Relaxed structures from a DFT study of Al in place of Hf paired with a vacancy of O at the head-to-tail 90° domain wall on (011) in polar orthorhombic (Pca21) Hf0.5Zr0.5O2

They can include metastable forms and reference structures, such as a clean host or a free molecule. Learned potentials proposed many of the starting structures, and made any amorphous part.

The defect with the wall at one place (AlHf43O175Zr44, charge +1), relaxed in r2SCAN+rVV10:
263
Lattice="7.1427 5.2514 0 0 10.5027 0 3.5713 -0.0123 39.4817" pbc="T T T"
O 1.445 3.414 0.303
O 1.444 8.665 0.302
O 4.916 3.731 0.774
O 1.489 6.11 0.775
Zr 6.732 7.947 0.846
O 4.916 8.982 0.774
O 1.488 11.361 0.775
Zr 6.732 13.198 0.846
Zr 3.193 2.513 0.902
Zr 3.193 7.764 0.902
O 5.055 6.357 0.971
O 5.055 11.608 0.971
O 6.813 9.693 2.184
O 6.813 14.944 2.185
O 2.978 4.121 2.49
O 2.978 9.372 2.489
Hf 4.869 5.07 2.607
O 7.146 7.092 2.63
Hf 4.869 10.321 2.606
O 7.146 12.344 2.63
Hf 1.336 5.423 2.743
O 3.179 6.717 2.716
Hf 1.337 10.674 2.743
O 3.179 11.968 2.715
O 4.964 8.598 3.884
O 4.964 13.849 3.885
Zr 3.016 2.778 4.403
O 1.172 3.819 4.356
O 5.385 5.964 4.36
Zr 3.016 8.028 4.404
O 1.173 9.07 4.355
O 5.385 11.216 4.359
O 1.431 1.188 4.606
O 1.431 6.439 4.607
Zr 6.67 7.72 4.55
Zr 6.671 12.973 4.551
O 3.185 4.526 5.693
O 3.186 9.779 5.69
O 3.671 7.165 6.143
O 6.486 9.306 6.143
O 3.67 12.417 6.143
O 6.488 14.559 6.143
Hf 1.207 5.079 6.194
Hf 1.209 10.332 6.196
Hf 4.883 5.413 6.326
Hf 4.883 10.666 6.321
O 6.757 6.656 6.396
O 6.757 11.908 6.396
O 1.382 3.336 7.44
O 1.384 8.588 7.436
O 4.699 3.841 7.945
O 1.857 5.945 7.927
O 4.694 9.091 7.943
O 1.856 11.198 7.93
Zr 6.547 8.033 7.996
Zr 6.549 13.287 7.998
Zr 3.084 2.464 8.107
Zr 3.08 7.709 8.105
O 4.966 6.449 8.198
O 4.965 11.702 8.196
O 6.74 4.536 9.273
O 6.736 9.789 9.265
O 2.895 4.047 9.727
O 7.24 7.168 9.725
O 2.889 9.29 9.73
O 7.255 12.426 9.721
Hf 4.748 5.085 9.778
Hf 4.74 10.331 9.758
Hf 1.3 5.412 9.899
Hf 1.302 10.666 9.904
O 3.168 6.654 9.981
O 3.165 11.905 9.981
O 4.938 3.344 11.028
O 4.936 8.604 11.043
O 1.116 3.84 11.518
O 5.406 5.953 11.512
O 1.114 9.098 11.536
O 5.411 11.214 11.479
Zr 2.954 2.778 11.577
Zr 2.954 8.021 11.575
Zr 6.643 7.709 11.684
Zr 6.647 12.983 11.683
O 1.377 1.189 11.784
O 1.379 6.442 11.78
O 3.154 4.52 12.891
O 3.139 9.767 12.882
O 3.633 1.909 13.3
O 6.456 4.047 13.319
O 3.644 7.138 13.302
O 6.474 9.294 13.302
Hf 8.303 10.329 13.355
Hf 4.868 10.653 13.4
Hf 8.306 15.587 13.377
Hf 4.869 5.39 13.484
O 6.707 11.915 13.539
O 6.726 6.643 13.556
O 1.38 3.331 14.607
O 8.453 13.838 14.616
O 1.796 0.731 15.139
O 1.695 5.978 15.112
O 4.72 9.023 15.063
O 4.75 3.777 15.163
Zr 3.027 7.673 15.247
Zr 6.578 7.966 15.165
Zr 6.542 13.206 15.19
Zr 3.082 2.448 15.289
O 4.911 11.638 15.277
O 4.936 6.37 15.377
O 6.7 9.684 16.531
O 2.857 9.255 16.685
Hf 4.66 10.211 16.737
O 6.742 4.398 16.763
O 2.884 4.01 16.871
O 7.168 7.101 16.889
Hf 4.706 5.049 17
O 6.982 12.277 16.976
Hf 8.461 5.409 17.133
O 3.065 6.642 17.097
Hf 8.397 10.659 17.109
O 3.279 1.295 17.264
O 4.872 8.807 18.235
O 4.893 3.331 18.348
O 5.011 6.184 18.676
O 8.371 9.092 18.709
Zr 6.636 7.917 18.849
O 8.685 14.362 18.767
Zr 2.97 2.709 18.871
O 8.385 6.459 18.943
Zr 3.171 7.809 18.855
O 8.477 11.712 18.932
Zr 6.836 13.328 18.871
O 6.721 4.508 20.168
O 6.459 9.754 20.157
O 3.235 4.284 20.335
O 3.192 1.569 20.538
O 3.513 9.539 20.507
O 6.323 12.278 20.46
Hf 8.741 5.165 20.588
O 3.294 6.851 20.623
O 6.317 7.109 20.626
Hf 8.391 10.381 20.556
Hf 4.984 5.428 20.701
Al 5.036 10.406 21.051
O 8.539 13.862 21.741
O 8.466 8.629 21.762
O 5.098 3.768 22.211
Zr 3.26 2.746 22.319
O 8.202 6.034 22.313
O 8.121 11.274 22.305
Zr 3.311 8.036 22.383
O 5.178 9.029 22.361
Zr 6.777 12.971 22.417
O 4.929 11.583 22.455
O 4.925 6.402 22.56
Zr 6.809 7.704 22.557
O 3.131 4.52 23.593
O 3.151 9.782 23.635
O 6.99 4.06 23.997
O 2.709 1.909 24.077
O 2.678 7.161 24.09
O 7.015 9.316 24.078
Hf 5.104 5.055 24.153
Hf 5.135 10.345 24.172
Hf 8.601 5.409 24.303
Hf 8.604 10.675 24.295
O 6.71 11.924 24.297
O 6.739 6.637 24.359
O 4.955 3.322 25.347
O 4.966 8.579 25.36
O 4.469 5.939 25.855
O 8.803 9.103 25.872
O 4.483 11.202 25.878
Zr 6.929 13.286 25.936
O 8.783 14.347 25.858
Zr 6.942 8.047 25.969
Zr 3.26 2.463 26.082
O 8.543 6.465 26.142
Zr 3.263 7.718 26.071
O 8.514 11.713 26.138
O 6.741 4.559 27.15
O 6.746 9.809 27.172
O 3.456 9.295 27.647
O 6.233 12.433 27.647
O 3.463 4.041 27.653
Hf 8.734 5.082 27.733
O 6.232 7.174 27.654
Hf 8.741 10.338 27.732
O 3.183 1.394 27.935
Hf 5.045 5.415 27.86
O 3.184 6.647 27.92
Hf 5.043 10.671 27.868
O 8.542 8.576 28.914
O 8.541 13.829 28.915
O 5.252 3.858 29.441
O 8.053 5.942 29.436
O 5.247 9.107 29.443
O 8.061 11.197 29.437
Zr 3.392 2.791 29.531
Zr 3.39 8.04 29.527
Zr 6.849 7.714 29.648
Zr 6.85 12.966 29.645
O 4.973 6.465 29.721
O 4.978 11.718 29.724
O 3.191 4.555 30.744
O 3.191 9.806 30.742
O 7.048 4.041 31.23
O 9.817 7.177 31.228
O 7.048 9.292 31.229
O 9.819 12.43 31.228
Hf 5.189 5.088 31.304
Hf 5.188 10.338 31.305
Hf 8.633 5.416 31.435
Hf 8.633 10.669 31.435
O 6.775 6.646 31.504
O 6.776 11.897 31.504
O 4.992 3.331 32.502
O 4.994 8.583 32.504
O 4.514 5.947 33.012
O 8.828 9.103 33.02
O 4.513 11.198 33.012
O 8.828 14.354 33.02
Zr 6.98 8.034 33.103
Zr 6.98 13.286 33.102
Zr 3.297 2.468 33.218
Zr 3.297 7.719 33.218
O 8.564 6.46 33.299
O 8.565 11.712 33.299
O 6.786 4.525 34.377
O 6.787 9.777 34.377
O 3.478 4.047 34.802
O 6.277 7.159 34.805
O 3.478 9.298 34.803
O 6.277 12.41 34.804
Hf 8.781 5.094 34.882
Hf 8.781 10.345 34.882
Hf 5.072 5.403 35.013
Hf 5.072 10.654 35.013
O 3.236 1.407 35.072
O 3.236 6.658 35.072
O 8.606 8.617 36.139
O 8.606 13.868 36.139
O 5.194 3.819 36.608
O 8.186 5.993 36.589
O 5.194 9.07 36.608
O 8.186 11.245 36.589
Zr 3.405 2.741 36.701
Zr 3.405 7.993 36.702
Zr 6.876 7.752 36.776
Zr 6.876 13.004 36.776
O 5.01 6.418 36.878
O 5.01 11.669 36.878
O 10.36 9.672 38.182
O 10.36 14.923 38.182
O 7.008 4.094 38.294
O 7.008 9.346 38.294
O 9.956 7.071 38.42
O 9.956 12.322 38.42
Hf 5.226 5.097 38.495
Hf 5.226 10.348 38.495
Hf 8.623 5.382 38.593
O 6.881 6.708 38.588
Hf 8.624 10.633 38.592
O 6.881 11.959 38.588
